Relaxed structures from a DFT study of one V atom on free-standing monolayer 1H-MoS2 with O in place of one S of the upper face

They can include metastable forms and reference structures, such as a clean host or a free molecule. Learned potentials proposed many of the starting structures, and made any amorphous part.

A slab (Mo27OS53V, net moment 3 μB), relaxed in r2SCAN+rVV10:
82
Lattice="14.2758 8.2421 0 -14.2758 8.2421 0 0 0 17" pbc="T T F"
S -0.081 0.377 6.407
S -1.693 2.954 6.676
S 10.974 8.272 6.696
S -1.671 13.613 6.709
S -4.838 2.792 6.809
S 1.617 2.812 6.771
S -3.229 5.603 6.836
S -0.015 5.582 6.819
S 7.868 8.2 6.845
S -4.803 13.697 6.844
S 6.324 5.427 6.903
S -6.38 5.524 6.919
S 3.176 5.472 6.89
S 4.75 8.198 6.903
S -4.804 8.292 6.936
S -1.602 8.3 6.915
S 1.588 8.251 6.926
S -6.365 10.966 6.949
S -3.157 10.983 6.931
S 6.306 10.967 6.931
S -8 8.235 7.001
S -9.534 10.894 6.951
S 0.078 10.993 7.007
S 3.162 10.982 7.032
S 4.743 13.678 7.027
S -11.162 8.083 7.063
S 1.429 13.821 7.581
V -0.5 15.203 7.826
Mo -1.707 1.097 8.13
Mo 1.388 1.021 8.311
Mo -3.223 3.737 8.337
Mo -0.048 3.709 8.306
Mo 11.085 6.452 8.304
Mo 9.48 9.17 8.336
Mo 3.136 3.632 8.437
Mo -1.614 6.435 8.411
Mo 1.573 6.393 8.433
Mo 7.925 6.381 8.426
Mo 7.925 11.899 8.44
Mo -7.912 6.384 8.541
Mo -4.773 6.442 8.458
Mo 4.76 6.362 8.457
Mo -9.602 9.109 8.549
Mo -0.005 9.133 8.509
Mo 3.205 9.085 8.502
Mo 6.349 9.107 8.452
Mo -6.378 9.16 8.525
Mo -3.196 9.178 8.494
Mo -7.957 11.871 8.495
Mo -4.749 11.918 8.469
Mo -1.547 11.861 8.485
Mo 4.805 11.84 8.576
Mo 1.633 11.726 8.715
Mo 3.371 14.488 8.776
O -0.24 0.229 9.264
Mo 0.909 15.061 9.612
S -1.638 2.769 9.831
S 11.141 8.31 9.811
S -1.346 13.935 9.836
S -4.734 2.736 9.925
S 1.45 2.751 9.922
S -0.041 5.466 9.938
S 4.69 2.728 10.048
S -6.283 5.466 10.036
S -3.179 5.495 9.966
S 3.143 5.453 9.998
S 6.355 5.475 10.019
S 9.586 5.55 9.959
S -1.615 8.207 10.027
S 1.585 8.168 10.036
S 4.799 8.159 10.031
S 7.977 8.22 9.963
S 6.431 10.903 10.047
S -3.167 11.028 10.047
S -11.425 8.221 10.132
S -7.972 8.238 10.091
S -4.771 8.247 10.054
S -0.066 10.902 10.134
S -6.341 11.012 10.051
S -9.286 5.374 10.218
S 3.284 10.787 10.154
S 2.041 13.307 10.593

A slab (Mo27OS53V, net moment 1 μB), relaxed in r2SCAN+rVV10:
82
Lattice="14.2758 8.2421 0 -14.2758 8.2421 0 0 0 17" pbc="T T F"
S -2.163 13.397 6.503
S 11.074 8.319 6.931
S 0.098 0.088 7.017
S -1.585 2.795 7.024
S 9.296 5.44 6.974
S -3.323 10.837 6.993
S 0.05 10.948 6.995
S -4.78 2.768 7.059
S 1.626 2.849 7.055
S -6.348 5.491 7.137
S -3.193 5.505 7.078
S -0.005 5.532 7.069
S 3.169 5.511 7.117
S 6.269 5.46 7.107
S -4.833 8.203 7.116
S -1.622 8.226 7.059
S 1.595 8.239 7.074
S 4.756 8.238 7.097
S 7.887 8.234 7.056
S -6.444 10.933 7.112
S 3.203 11 7.117
S 6.349 10.986 7.114
S -9.444 5.479 7.155
S -7.984 8.23 7.193
S -9.549 10.954 7.176
S -11.113 8.225 7.267
S 1.676 13.794 7.278
V -0.52 14.426 7.486
Mo 10.989 6.395 8.351
Mo -1.662 11.825 8.392
Mo -1.57 0.945 8.522
Mo -3.169 3.661 8.61
Mo 0.001 3.706 8.621
Mo -1.6 6.417 8.628
Mo 1.57 6.431 8.648
Mo 7.876 6.397 8.617
Mo -3.22 9.121 8.628
Mo 6.35 9.146 8.65
Mo 9.519 9.145 8.568
Mo -0.023 9.157 8.594
Mo 3.176 9.151 8.647
Mo -4.818 11.879 8.582
Mo 1.53 1.153 8.687
Mo 3.154 3.706 8.7
Mo 6.308 3.657 8.699
Mo -7.893 6.387 8.739
Mo -4.755 6.391 8.676
Mo 4.741 6.422 8.673
Mo -6.375 9.139 8.709
Mo 1.59 11.861 8.668
Mo 4.802 11.888 8.706
Mo 7.946 11.885 8.666
Mo -9.544 9.16 8.771
Mo 3.349 14.539 8.821
Mo 0.757 15.182 9.274
S -1.396 13.878 9.6
O -0.013 0.356 9.847
S 11.155 8.162 10.025
S -1.593 2.71 10.134
S -3.161 11.028 10.092
S -0.109 11.017 10.097
S -4.712 13.753 10.077
S -3.15 5.467 10.199
S -0.027 5.52 10.193
S 3.149 5.548 10.237
S 6.336 5.51 10.229
S -4.755 8.228 10.237
S 7.967 8.227 10.169
S -1.598 8.252 10.174
S 1.549 8.269 10.186
S 4.759 8.252 10.217
S 3.171 10.938 10.218
S 6.387 10.943 10.236
S 9.555 10.937 10.171
S -6.337 11.005 10.225
S 4.731 2.776 10.285
S 1.542 2.878 10.285
S -6.285 5.452 10.257
S -11.23 8.25 10.278
S -7.933 8.236 10.303
S -9.366 5.414 10.355
S 1.833 13.546 10.497

A slab (Mo27OS53V, net moment 5 μB), relaxed in r2SCAN+rVV10:
82
Lattice="14.2758 8.2421 0 -14.2758 8.2421 0 0 0 17" pbc="T T F"
V -1.636 0.949 6.22
S -14.18 8.191 7.341
S -1.585 2.835 7.518
S 11.032 8.204 7.518
S 1.626 2.748 7.594
S -4.774 2.761 7.628
S -9.502 5.491 7.644
S -3.175 5.514 7.647
S 0.019 5.522 7.632
S 7.917 8.242 7.647
S -11.073 8.252 7.607
S -9.494 10.992 7.65
S 0.013 10.975 7.65
S -4.769 13.713 7.632
S -1.563 13.709 7.594
S 1.597 13.712 7.607
S -6.341 5.504 7.661
S 3.188 5.498 7.656
S 6.349 5.494 7.662
S -7.92 8.245 7.661
S -4.753 8.247 7.67
S -1.579 8.246 7.662
S 1.599 8.247 7.665
S 4.761 8.242 7.67
S -6.338 10.983 7.665
S -3.164 10.982 7.656
S 3.18 10.985 7.661
S 6.342 10.989 7.661
Mo -1.506 0.873 9.05
Mo 0.03 3.654 9.148
Mo -12.731 9.127 9.097
Mo -3.146 14.638 9.148
Mo 0.01 14.711 9.097
Mo 3.18 3.648 9.192
Mo -6.341 3.666 9.207
Mo -3.177 3.656 9.176
Mo -11.111 6.419 9.168
Mo -7.932 6.414 9.214
Mo -4.751 6.412 9.219
Mo -1.576 6.403 9.204
Mo 1.596 6.407 9.211
Mo 4.766 6.407 9.222
Mo 7.946 6.412 9.204
Mo -9.521 9.16 9.201
Mo -6.341 9.158 9.226
Mo -3.162 9.16 9.222
Mo 0.009 9.157 9.219
Mo 3.178 9.161 9.226
Mo 6.352 9.158 9.219
Mo 9.525 9.172 9.176
Mo -7.922 11.905 9.219
Mo -4.747 11.905 9.211
Mo -1.565 11.913 9.192
Mo 1.586 11.915 9.201
Mo 4.759 11.911 9.214
O 0.002 0.003 10.127
S -4.737 2.739 10.746
S -1.543 2.659 10.657
S 1.56 2.678 10.705
S 0.009 5.455 10.745
S -11.176 8.251 10.716
S 11.205 8.256 10.657
S -4.716 13.756 10.745
S -1.535 13.801 10.705
S 1.547 13.802 10.716
S -9.541 5.513 10.756
S -6.343 5.493 10.771
S -3.155 5.467 10.758
S 3.172 5.471 10.766
S 6.364 5.498 10.772
S -7.946 8.244 10.773
S -4.749 8.241 10.78
S -1.576 8.231 10.772
S 1.592 8.235 10.777
S 4.768 8.241 10.78
S 7.967 8.248 10.758
S -9.524 10.983 10.764
S -6.332 10.995 10.777
S -3.148 11.008 10.766
S 0.007 11.005 10.764
S 3.167 11.008 10.773
S 6.351 10.995 10.771

A slab (Mo27OS53V, net moment 3 μB), relaxed in r2SCAN+rVV10:
82
Lattice="14.2758 8.2421 0 -14.2758 8.2421 0 0 0 17" pbc="T T F"
S -13.971 8.071 6.632
S 1.623 2.762 7.023
S -10.951 8.207 6.966
S 1.697 13.629 6.966
S -1.577 13.704 7.023
S -9.42 5.443 7.053
S 6.306 5.438 7.102
S -6.277 5.461 7.139
S 0.009 5.523 7.115
S 3.169 5.478 7.093
S -3.144 5.703 7.066
S 7.769 8.12 7.065
S -7.858 8.218 7.074
S 1.595 8.239 7.092
S 4.727 8.204 7.114
S -4.738 8.295 7.114
S -1.553 8.311 7.103
S 3.234 10.945 7.074
S -9.491 10.964 7.063
S -6.334 10.989 7.092
S -3.155 11.007 7.093
S 0.039 10.986 7.063
S 6.412 10.955 7.139
S -4.775 13.721 7.115
S -1.558 2.786 7.154
S 11.088 8.205 7.154
S -4.649 2.689 7.27
V -0.998 0.581 8.271
Mo -12.586 9.077 8.444
Mo 0.126 14.61 8.444
Mo -11.04 6.378 8.547
Mo 3.185 3.614 8.619
Mo -7.884 6.398 8.645
Mo -9.467 9.121 8.603
Mo -1.533 11.925 8.619
Mo 1.647 11.887 8.603
Mo 4.796 11.877 8.644
Mo -6.325 3.656 8.728
Mo 0.077 3.673 8.652
Mo 7.856 6.339 8.685
Mo 1.597 6.417 8.656
Mo 4.734 6.365 8.667
Mo -4.737 6.497 8.696
Mo -1.558 6.518 8.685
Mo 3.166 9.142 8.657
Mo 6.284 9.103 8.696
Mo -6.331 9.178 8.657
Mo -3.141 9.209 8.667
Mo 0.036 9.195 8.65
Mo -7.941 11.862 8.65
Mo -4.755 11.899 8.656
Mo -3.139 14.587 8.651
Mo -2.962 1.714 8.818
Mo -3.109 4.115 8.759
Mo 9.162 8.884 8.759
O -14.089 8.139 9.481
S 1.604 2.607 10.127
S -11.103 8.198 10.102
S -1.452 13.798 10.127
S 1.628 13.765 10.102
S 3.155 5.432 10.205
S 6.289 5.407 10.234
S -9.507 5.493 10.166
S -6.333 5.513 10.241
S 0.042 5.508 10.212
S -7.918 8.23 10.198
S 1.59 8.247 10.218
S 4.689 8.197 10.235
S -4.751 8.331 10.235
S -1.535 8.341 10.234
S -9.526 10.927 10.185
S -6.343 10.99 10.218
S -3.123 11.043 10.205
S 0.054 11.035 10.185
S 3.193 10.991 10.198
S 6.339 10.977 10.241
S -4.745 13.7 10.212
S -4.729 2.735 10.295
S -1.549 2.914 10.302
S 10.981 8.133 10.302
S -3.148 5.768 10.368
S 7.711 8.091 10.367

A slab (Mo27OS53V, net moment 3 μB), relaxed in r2SCAN+rVV10:
82
Lattice="14.2758 8.2421 0 -14.2758 8.2421 0 0 0 17" pbc="T T F"
S -13.662 7.895 6.443
S 1.615 2.798 7.053
S -10.892 8.209 7.054
S 1.727 13.581 7.054
S -1.61 13.697 7.053
S -9.406 5.437 7.19
S 3.19 5.503 7.176
S 6.338 5.493 7.209
S 9.47 5.484 7.187
S -0.008 5.552 7.187
S -7.857 8.208 7.208
S -4.744 8.246 7.245
S 4.768 8.238 7.244
S -1.582 8.259 7.209
S 1.608 8.258 7.194
S -9.473 10.984 7.155
S -6.342 10.973 7.194
S -3.165 10.98 7.176
S 0.033 10.964 7.155
S 3.245 10.953 7.208
S -1.657 2.857 7.283
S -6.294 5.459 7.299
S -3.194 5.553 7.27
S 7.876 8.242 7.27
S 10.981 8.259 7.284
S 6.407 10.974 7.299
V -1.083 0.634 7.41
S -4.719 2.731 7.418
Mo -12.644 9.088 8.4
Mo 0.089 14.659 8.401
Mo -11.049 6.386 8.641
Mo 3.179 3.627 8.681
Mo 0.041 3.704 8.716
Mo 1.602 6.424 8.735
Mo -9.474 9.146 8.71
Mo 0.017 9.175 8.746
Mo -7.931 11.893 8.746
Mo -4.757 11.895 8.735
Mo -1.545 11.928 8.681
Mo 1.624 11.884 8.71
Mo -3.181 14.608 8.716
Mo -7.901 6.404 8.798
Mo 4.749 6.386 8.772
Mo 7.895 6.39 8.793
Mo -4.748 6.458 8.846
Mo -1.581 6.463 8.793
Mo 6.315 9.135 8.845
Mo -6.331 9.169 8.781
Mo -3.15 9.189 8.772
Mo 3.176 9.151 8.78
Mo 4.785 11.893 8.798
Mo -6.327 3.66 8.893
Mo -3.127 3.842 8.929
Mo 9.392 9.04 8.928
O -0.163 0.101 9.114
Mo -2.212 1.284 9.304
S 1.567 2.573 10.139
S -11.201 8.242 10.137
S 1.544 13.831 10.137
S -1.439 13.851 10.14
S 3.152 5.428 10.284
S 6.317 5.448 10.333
S -9.548 5.519 10.306
S 0.058 5.519 10.29
S 1.582 8.241 10.314
S -7.942 8.257 10.328
S -1.554 8.3 10.333
S -9.541 10.965 10.273
S -6.34 11.004 10.314
S 0.015 11.032 10.273
S 3.16 11.002 10.328
S -3.119 11.051 10.284
S -4.745 13.685 10.29
S -4.721 2.733 10.438
S -6.344 5.526 10.407
S -3.153 5.657 10.447
S 4.707 8.201 10.36
S 7.807 8.155 10.446
S -4.743 8.318 10.361
S 6.324 10.983 10.406
S -1.467 3.044 10.557
S 10.913 8.001 10.557

A slab (Mo27OS53V, net moment 3 μB), relaxed in r2SCAN+rVV10:
82
Lattice="14.2758 8.2421 0 -14.2758 8.2421 0 0 0 17" pbc="T T F"
V -0.009 1.915 6.224
S -0.009 16.378 7.319
S -1.701 2.767 7.506
S 1.683 2.767 7.506
S -3.211 5.503 7.638
S -0.009 5.517 7.588
S 3.192 5.502 7.639
S -11.084 8.226 7.567
S -7.933 8.232 7.648
S -1.602 8.238 7.648
S 1.583 8.238 7.649
S 7.914 8.232 7.648
S 11.064 8.226 7.567
S -9.485 10.989 7.635
S -0.01 10.961 7.645
S 9.466 10.988 7.635
S -4.777 13.714 7.633
S -1.588 13.687 7.599
S 1.569 13.688 7.599
S 4.757 13.714 7.632
S -6.364 5.488 7.658
S 6.345 5.488 7.659
S -4.774 8.237 7.665
S 4.755 8.236 7.665
S -6.345 10.977 7.661
S -3.181 10.971 7.654
S 3.162 10.971 7.654
S 6.325 10.977 7.661
Mo -12.752 9.101 9.037
Mo 12.733 9.101 9.037
Mo -0.01 3.643 9.089
Mo -3.163 14.645 9.148
Mo 3.144 14.646 9.148
Mo -0.01 14.687 9.1
Mo -3.21 3.653 9.177
Mo 3.191 3.653 9.178
Mo -7.954 6.403 9.206
Mo -4.776 6.403 9.214
Mo -1.598 6.39 9.182
Mo 1.579 6.39 9.182
Mo 4.757 6.403 9.215
Mo 7.935 6.403 9.207
Mo -9.542 9.15 9.177
Mo -6.36 9.149 9.219
Mo -3.181 9.146 9.217
Mo -0.01 9.14 9.207
Mo 3.162 9.147 9.217
Mo 6.341 9.149 9.22
Mo 9.523 9.15 9.177
Mo -7.928 11.896 9.213
Mo -4.757 11.898 9.211
Mo -1.586 11.895 9.195
Mo 1.567 11.895 9.195
Mo 4.738 11.898 9.21
Mo 7.909 11.896 9.213
O -0.01 16.473 10.097
S -1.557 2.665 10.636
S 1.538 2.665 10.636
S -0.01 5.419 10.701
S -3.174 5.464 10.749
S -11.217 8.247 10.675
S 11.198 8.248 10.675
S -9.536 10.97 10.75
S 9.518 10.971 10.749
S -4.727 13.748 10.745
S 4.708 13.748 10.745
S -1.552 13.784 10.707
S 1.533 13.785 10.707
S -6.368 5.488 10.77
S 3.155 5.465 10.75
S 6.349 5.488 10.77
S -7.975 8.238 10.759
S -4.771 8.231 10.776
S -1.592 8.208 10.76
S 1.573 8.209 10.76
S 4.752 8.232 10.776
S 7.956 8.238 10.759
S -6.345 10.984 10.774
S -3.166 10.99 10.767
S -0.009 10.982 10.759
S 3.147 10.991 10.767
S 6.326 10.985 10.773

A slab (Mo27OS53V, net moment 3 μB), relaxed in r2SCAN+rVV10:
82
Lattice="14.2758 8.2421 0 -14.2758 8.2421 0 0 0 17" pbc="T T F"
S -1.72 13.656 6.641
S -0.056 0.096 6.753
S -1.641 2.795 6.817
S 1.568 2.766 6.833
S -3.224 5.529 6.829
S -0.031 5.524 6.812
S 3.168 5.468 6.848
S 9.491 5.485 6.832
S 1.576 8.221 6.826
S 4.777 8.195 6.837
S 7.927 8.218 6.846
S -1.628 8.253 6.832
S 11.087 8.292 6.813
S -3.196 10.975 6.834
S 0.027 10.954 6.832
S 9.48 10.996 6.839
S 1.716 13.609 6.841
S 6.337 5.443 6.863
S -6.389 5.504 6.877
S -8.028 8.244 6.934
S -4.822 8.258 6.871
S -9.555 10.913 6.915
S 3.2 10.932 6.865
S -6.382 10.967 6.884
S 6.341 10.967 6.858
S 4.74 13.718 6.922
S -11.222 8.176 7.023
V -0.01 14.595 7.858
Mo 11.111 6.451 8.331
Mo -1.555 11.893 8.344
Mo -1.614 0.989 8.38
Mo -3.214 3.701 8.383
Mo -0.035 3.708 8.372
Mo 3.143 3.655 8.423
Mo -4.79 6.424 8.417
Mo -1.62 6.425 8.381
Mo 1.565 6.402 8.383
Mo 4.759 6.378 8.406
Mo 7.927 6.388 8.406
Mo -0.019 9.135 8.387
Mo 3.187 9.092 8.39
Mo 6.35 9.126 8.405
Mo -3.203 9.164 8.405
Mo 9.51 9.158 8.395
Mo 1.614 11.8 8.445
Mo -7.958 11.877 8.447
Mo -4.763 11.906 8.404
Mo 4.778 11.854 8.44
Mo 7.915 11.894 8.416
Mo 1.41 1.026 8.461
Mo -7.953 6.398 8.464
Mo -9.612 9.123 8.513
Mo -6.392 9.154 8.456
Mo 3.17 14.505 8.569
O -0.12 0.555 9.742
S -1.366 13.886 9.733
S -1.641 2.815 9.931
S -0.036 5.519 9.938
S -1.612 8.241 9.949
S 1.568 8.214 9.943
S 11.13 8.251 9.93
S -3.144 11.022 9.934
S -0.028 10.953 9.949
S -4.709 13.755 9.93
Mo 0.624 15.22 9.901
S 4.708 2.743 10.016
S 1.522 2.837 9.98
S -6.342 5.479 9.987
S -3.194 5.515 9.953
S 3.149 5.498 9.957
S 6.343 5.48 9.977
S -7.979 8.232 10.033
S 4.768 8.196 9.959
S 7.941 8.22 9.96
S -4.777 8.25 9.983
S 3.212 10.854 9.971
S 6.364 10.939 9.982
S -6.343 10.998 9.992
S 9.511 10.987 9.954
S 4.828 13.66 10.042
S -11.33 8.182 10.098
S 1.926 13.348 10.359
